Relaxed point defects in Hf3C2O (C2/m)

Each is one defect in a periodic cell, named by the atoms that it adds and removes. Nearby atoms may have rearranged, and its site needn't be the most stable one. Unless it was free, the lattice is the bulk crystal's, which may come from another functional.

One interstitial He atom (C8HeHf12O4), relaxed in r2SCAN with the lattice free:
25
Lattice="-5.481 1.6338 -0.0065 -5.4879 -4.9246 -0.0094 -4.0103 -0.0005 8.3536" pbc="T T T"
He -7.709 -1.658 0.549
Hf -4.22 -3.291 0.649
Hf -4.104 -0.01 0.686
O -7.991 -3.499 1.29
O -2.478 -1.445 1.295
Hf -11.913 -3.293 2.083
Hf -6.327 -1.636 2.144
C -4.973 -3.284 2.707
C -4.961 -0.008 2.715
Hf -8.959 -3.29 3.462
Hf -8.933 -0.009 3.481
C -12.932 -3.293 4.113
C -7.446 -1.647 4.114
Hf -5.948 -3.282 4.751
Hf -5.94 -0.009 4.758
C -9.932 -3.29 5.512
C -9.926 -0.01 5.517
Hf -8.519 -1.65 6.144
Hf -3.025 -0.001 6.145
O -12.464 -1.665 6.931
O -6.952 -0.005 6.975
Hf -10.817 -3.333 7.501
Hf -10.789 0.031 7.524
C -9.478 -1.647 8.275
C -3.988 -0.007 8.29

One interstitial H atom (C24HHf36O12), relaxed in r2SCAN with the lattice free:
73
Lattice="-1.4666 4.8964 -8.3409 -1.4667 -4.8964 -8.3409 -10.8791 0 -0.0218" pbc="T T T"
C -3.05 -0.003 -16.663
Hf -7.027 -0.003 -15.959
O -10.776 -0.003 -15.228
Hf -3.866 -0.003 -14.548
C -7.891 -0.003 -13.936
Hf -6.406 -1.635 -13.151
Hf -11.846 -0.003 -13.19
Hf -6.406 1.629 -13.151
C -10.352 -1.629 -12.532
C -4.92 -0.003 -12.521
C -10.352 1.622 -12.532
Hf -3.426 -1.634 -11.889
Hf -8.856 -0.003 -11.894
Hf -3.426 1.628 -11.889
C -7.375 -1.629 -11.112
C -1.96 -0.003 -11.108
C -7.375 1.622 -11.112
C -12.823 3.264 -11.132
Hf -5.971 -3.27 -10.491
Hf -11.41 -1.628 -10.525
Hf -5.949 -0.003 -10.492
Hf -11.41 1.622 -10.525
Hf -5.971 3.264 -10.491
O -9.845 -2.938 -9.739
O -9.858 -0.003 -9.664
O -9.845 2.931 -9.739
O -4.429 -1.638 -9.647
O -4.429 1.632 -9.647
Hf -2.821 -3.26 -9.079
Hf -8.236 -1.618 -9.087
Hf -2.814 -0.003 -9.082
Hf -8.236 1.612 -9.087
Hf -2.821 3.254 -9.079
C -6.912 -3.274 -8.351
C -6.912 3.268 -8.351
C -1.47 -1.637 -8.345
C -6.883 -0.003 -8.341
C -1.47 1.631 -8.345
Hf -11.001 -3.299 -7.683
Hf -11.001 3.292 -7.683
Hf -5.557 -1.634 -7.611
Hf -11.003 -0.003 -7.639
Hf -5.557 1.628 -7.611
O -3.954 -3.259 -7.051
O -9.386 -1.63 -7.055
O -3.942 -0.003 -7.056
O -9.386 1.624 -7.055
O -3.954 3.253 -7.051
Hf -7.845 -3.267 -6.208
Hf -2.401 -1.643 -6.199
Hf -7.838 -0.003 -6.203
Hf -2.401 1.637 -6.199
Hf -7.845 3.261 -6.208
C -11.857 -3.263 -5.635
C -6.422 -1.635 -5.587
C -0.993 -0.003 -5.595
C -6.422 1.629 -5.587
C -11.857 3.257 -5.635
Hf -10.383 -1.635 -4.832
Hf -4.953 -0.003 -4.8
Hf -10.383 1.628 -4.832
C -3.451 -1.633 -4.18
C -8.903 -0.003 -4.181
C -3.451 1.626 -4.18
Hf -7.407 -1.642 -3.533
Hf -1.967 -0.003 -3.55
Hf -7.407 1.636 -3.533
C -5.921 -0.003 -2.751
C -11.356 1.626 -2.791
Hf -9.96 -0.003 -2.148
O -2.978 -0.003 -1.31
Hf -6.806 -0.003 -0.727
H -8.784 -0.003 -0.549

One interstitial F atom (C24FHf36O12), relaxed in r2SCAN with the lattice free:
73
Lattice="-1.4832 4.9044 -8.3551 -1.4832 -4.9044 -8.3551 -10.9334 0 -0.034" pbc="T T T"
C -3.143 -0.003 -16.685
Hf -7.04 -0.003 -15.969
O -10.77 -0.003 -15.182
Hf -3.897 -0.003 -14.572
C -7.935 -0.003 -13.953
Hf -6.454 -1.639 -13.175
Hf -11.914 -0.003 -13.231
Hf -6.454 1.633 -13.175
C -10.421 -1.632 -12.566
C -10.421 1.626 -12.566
C -4.964 -0.003 -12.546
Hf -3.459 -1.637 -11.918
Hf -8.911 -0.003 -11.911
Hf -3.459 1.63 -11.918
C -7.419 -1.63 -11.133
C -1.987 -0.003 -11.137
C -7.419 1.623 -11.133
C -1.992 3.265 -11.146
Hf -11.49 -1.63 -10.561
Hf -11.49 1.623 -10.561
Hf -5.997 -3.259 -10.519
Hf -5.994 -0.003 -10.509
Hf -5.997 3.253 -10.519
O -9.895 -2.853 -9.804
O -9.895 2.846 -9.804
O -4.466 -1.639 -9.67
O -9.913 -0.003 -9.692
O -4.466 1.633 -9.67
Hf -2.859 -3.257 -9.099
Hf -8.281 -1.62 -9.104
Hf -2.842 -0.003 -9.103
Hf -8.281 1.614 -9.104
Hf -2.859 3.251 -9.099
C -6.916 -3.275 -8.365
C -1.505 -1.635 -8.362
C -6.923 -0.003 -8.355
C -1.505 1.629 -8.362
C -6.916 3.268 -8.365
Hf -11.105 -3.246 -7.695
Hf -11.077 -0.003 -7.671
Hf -11.105 3.24 -7.695
Hf -5.59 -1.634 -7.622
Hf -5.59 1.628 -7.622
O -3.984 -3.252 -7.057
O -9.452 -1.646 -7.074
O -3.97 -0.003 -7.07
O -9.452 1.639 -7.074
O -3.984 3.245 -7.057
Hf -7.879 -3.283 -6.212
Hf -2.433 -1.638 -6.215
Hf -7.875 -0.003 -6.216
Hf -2.433 1.632 -6.215
Hf -7.879 3.276 -6.212
C -11.93 -3.266 -5.657
C -11.93 3.26 -5.657
C -6.461 -1.636 -5.593
C -1.012 -0.003 -5.611
C -6.461 1.63 -5.593
Hf -10.445 -1.641 -4.87
Hf -10.445 1.634 -4.87
Hf -4.983 -0.003 -4.808
C -3.477 -1.637 -4.193
C -8.957 -0.003 -4.187
C -3.477 1.631 -4.193
Hf -2 -0.003 -3.573
Hf -7.45 -1.654 -3.536
Hf -7.45 1.647 -3.536
C -5.936 -0.003 -2.758
C -0.508 1.633 -2.79
Hf -10.103 -0.003 -2.232
O -2.987 -0.003 -1.322
Hf -6.704 -0.003 -0.722
F -8.773 -0.003 -0.547

One interstitial N atom (C24Hf36NO12), relaxed in r2SCAN with the lattice free:
73
Lattice="-1.4891 4.9118 -8.3593 -1.4891 -4.9118 -8.3593 -10.9109 0 -0.0456" pbc="T T T"
Hf -7.073 -0.028 -16.048
O -10.976 -0.5 -15.373
Hf -3.929 -0.003 -14.622
C -7.936 -0.012 -14
Hf -11.923 -0.022 -13.295
Hf -6.474 -1.644 -13.228
Hf -6.45 1.634 -13.217
C -10.442 -1.646 -12.624
C -4.976 -0.001 -12.591
C -10.418 1.634 -12.635
Hf -3.487 -1.64 -11.959
Hf -3.479 1.634 -11.977
Hf -8.936 -0.011 -11.949
C -7.455 -1.635 -11.157
C -1.994 -0.001 -11.191
C -7.446 1.634 -11.17
Hf -6.047 -3.278 -10.574
Hf -11.457 -1.692 -10.601
Hf -6.03 -0.014 -10.571
Hf -11.499 1.634 -10.622
Hf -6.03 3.281 -10.571
N -10.067 -3.278 -9.985
O -9.921 0.023 -9.755
O -9.921 3.244 -9.755
O -4.467 -1.601 -9.728
O -4.486 1.634 -9.715
Hf -2.897 -3.278 -9.169
Hf -2.869 -0.007 -9.175
Hf -2.869 3.274 -9.175
Hf -8.372 -1.711 -9.096
Hf -8.303 1.634 -9.139
C -6.716 -3.278 -8.47
C -1.539 -1.638 -8.42
C -6.952 -0.006 -8.423
C -1.547 1.634 -8.43
C -6.952 3.273 -8.423
Hf -11.082 -3.278 -7.815
O -9.031 -3.278 -7.849
Hf -5.584 -1.617 -7.689
Hf -11.094 0.021 -7.723
Hf -5.599 1.634 -7.684
Hf -11.094 3.246 -7.723
O -3.952 -3.278 -7.101
O -3.99 -0.009 -7.115
O -9.467 1.634 -7.13
O -3.99 3.276 -7.115
O -9.487 -1.144 -7.013
Hf -2.44 -1.641 -6.263
Hf -7.884 0.011 -6.257
Hf -2.474 1.634 -6.272
Hf -7.884 3.256 -6.257
Hf -7.799 -3.278 -6.238
C -1.014 -3.278 -5.681
C -1.041 0.006 -5.652
C -6.445 1.634 -5.656
C -1.041 3.261 -5.652
C -6.447 -1.633 -5.641
Hf -10.434 -1.622 -4.935
Hf -4.984 -0.001 -4.869
Hf -10.462 1.634 -4.919
C -8.953 0.002 -4.265
C -3.487 -1.643 -4.232
C -3.487 1.634 -4.233
Hf -7.447 -1.634 -3.589
Hf -1.997 -0.004 -3.6
Hf -7.476 1.634 -3.543
C -0.505 -1.643 -2.831
C -5.965 -0.009 -2.798
C -0.529 1.634 -2.831
Hf -9.968 0.047 -2.242
O -2.978 -0.044 -1.368
Hf -6.883 0.066 -0.737
C -0.05 -0.007 -0.061

One interstitial P atom (C24Hf36O12P), relaxed in r2SCAN with the lattice free:
73
Lattice="0 9.8478 0 -1.4683 -4.9239 -8.415 -10.9481 0 -0.012" pbc="T T T"
C -1.511 -1.71 -8.414
C -1.739 1.556 -8.369
C -1.511 4.822 -8.414
Hf -11.124 -3.368 -7.652
Hf -5.57 -1.721 -7.684
Hf -11.081 -0.07 -7.73
Hf -5.539 1.556 -7.681
Hf -11.081 3.182 -7.73
Hf -5.57 4.833 -7.684
O -3.971 -3.368 -7.128
O -3.981 -0.14 -7.106
O -3.981 3.252 -7.106
O -9.45 -1.615 -7.049
O -9.45 4.726 -7.049
O -9.24 1.556 -6.753
Hf -7.871 -3.368 -6.273
Hf -2.433 -1.727 -6.255
Hf -2.399 1.556 -6.259
Hf -2.433 4.839 -6.255
Hf -7.878 -0.071 -6.249
Hf -7.878 3.182 -6.249
C -6.448 -1.735 -5.663
C -0.988 -0.087 -5.666
C -6.415 1.556 -5.674
C -0.988 3.199 -5.666
C -6.448 4.847 -5.663
C -1.021 6.48 -5.615
Hf -10.446 -1.73 -4.894
Hf -4.954 -0.09 -4.866
Hf -10.43 1.556 -4.887
Hf -4.954 3.201 -4.866
Hf -10.446 4.842 -4.894
Hf -4.971 6.48 -4.857
C -8.94 -0.095 -4.257
C -8.94 3.207 -4.257
C -3.467 -1.731 -4.232
C -3.464 1.556 -4.226
C -3.467 4.843 -4.232
C -8.947 6.48 -4.221
Hf -7.441 -1.72 -3.58
Hf -1.97 -0.089 -3.596
Hf -7.381 1.556 -3.619
Hf -1.97 3.2 -3.596
Hf -7.441 4.832 -3.58
Hf -1.988 6.48 -3.583
C -5.896 -0.094 -2.813
C -0.505 1.556 -2.81
C -5.896 3.205 -2.813
C -0.506 4.865 -2.815
C -5.935 6.48 -2.79
C -0.506 8.095 -2.815
Hf -10.029 -0.137 -2.236
Hf -4.49 1.556 -2.182
Hf -10.029 3.248 -2.236
Hf -4.503 4.841 -2.204
Hf -10.015 6.48 -2.158
Hf -4.503 8.119 -2.204
O -8.356 4.544 -1.595
O -8.356 8.416 -1.595
P -8.441 1.556 -1.366
O -2.973 -0.085 -1.332
O -2.973 3.196 -1.332
O -3.009 6.48 -1.347
Hf -6.759 -0.141 -0.774
Hf -1.353 1.556 -0.763
Hf -6.759 3.252 -0.774
Hf -1.38 4.824 -0.765
Hf -6.811 6.48 -0.765
Hf -1.38 8.135 -0.765
O -8.856 6.48 -0.401
C -5.416 1.556 -0.013
C -5.426 4.874 -0.012
C -5.426 8.085 -0.012

One interstitial B atom (BC24Hf36O12), relaxed in r2SCAN with the lattice free:
73
Lattice="0.0283 9.7931 -0.0205 -1.4968 -4.8832 -8.367 -10.934 -0.0315 -0.0331" pbc="T T T"
C -1.69 -1.676 -8.363
Hf -11.059 -0.164 -7.796
Hf -11.108 -3.387 -7.711
Hf -5.557 1.614 -7.662
Hf -11.056 3.191 -7.724
Hf -5.576 4.87 -7.683
Hf -5.549 -1.655 -7.646
O -3.995 -3.327 -7.095
O -3.973 -0.007 -7.102
O -9.421 1.579 -7.117
O -3.954 3.239 -7.12
O -9.412 4.78 -7.049
O -9.297 -1.607 -6.861
Hf -2.41 1.576 -6.27
Hf -7.867 3.239 -6.261
Hf -2.423 4.855 -6.26
Hf -7.89 -3.265 -6.241
Hf -2.416 -1.682 -6.24
Hf -7.873 -0.037 -6.239
C -11.91 -0.073 -5.719
C -6.431 1.611 -5.663
C -0.993 3.217 -5.665
C -6.447 4.871 -5.65
C -6.451 -1.666 -5.632
C -0.989 6.478 -5.639
Hf -10.424 -1.683 -4.887
Hf -4.967 -0.036 -4.854
Hf -10.433 1.561 -4.924
Hf -4.964 3.231 -4.859
Hf -10.428 4.842 -4.916
Hf -4.948 6.496 -4.871
C -8.945 3.232 -4.271
C -8.907 6.488 -4.252
C -3.475 -1.667 -4.219
C -8.937 -0.05 -4.249
C -3.46 1.592 -4.246
C -3.457 4.862 -4.239
Hf -7.431 -1.658 -3.57
Hf -1.962 -0.043 -3.593
Hf -7.431 1.599 -3.571
Hf -1.982 3.225 -3.612
Hf -7.424 4.88 -3.582
Hf -1.967 6.496 -3.596
C -11.399 8.093 -2.851
C -5.923 -0.037 -2.802
C -0.53 1.582 -2.847
C -5.889 3.244 -2.816
C -0.488 4.868 -2.835
C -5.92 6.502 -2.819
Hf -10.061 3.149 -2.287
Hf -9.96 -0.033 -2.195
Hf -4.497 1.578 -2.21
Hf -4.486 4.877 -2.217
Hf -9.978 6.458 -2.241
Hf -4.494 8.135 -2.207
B -8.442 1.602 -1.392
O -2.984 3.214 -1.359
O -8.368 5.195 -1.442
O -2.953 6.485 -1.353
O -8.397 8.077 -1.374
O -2.979 -0.044 -1.349
Hf -6.85 -0.016 -0.771
Hf -1.371 1.567 -0.775
Hf -6.717 3.207 -0.784
Hf -1.354 4.861 -0.798
Hf -6.765 6.505 -0.785
Hf -1.322 8.112 -0.797
O -8.753 2.924 -0.667
C -10.905 6.424 -0.078
C -5.395 1.596 -0.027
C -5.394 4.862 -0.044
C -5.405 8.123 -0.04
C -0.021 9.719 -0.035
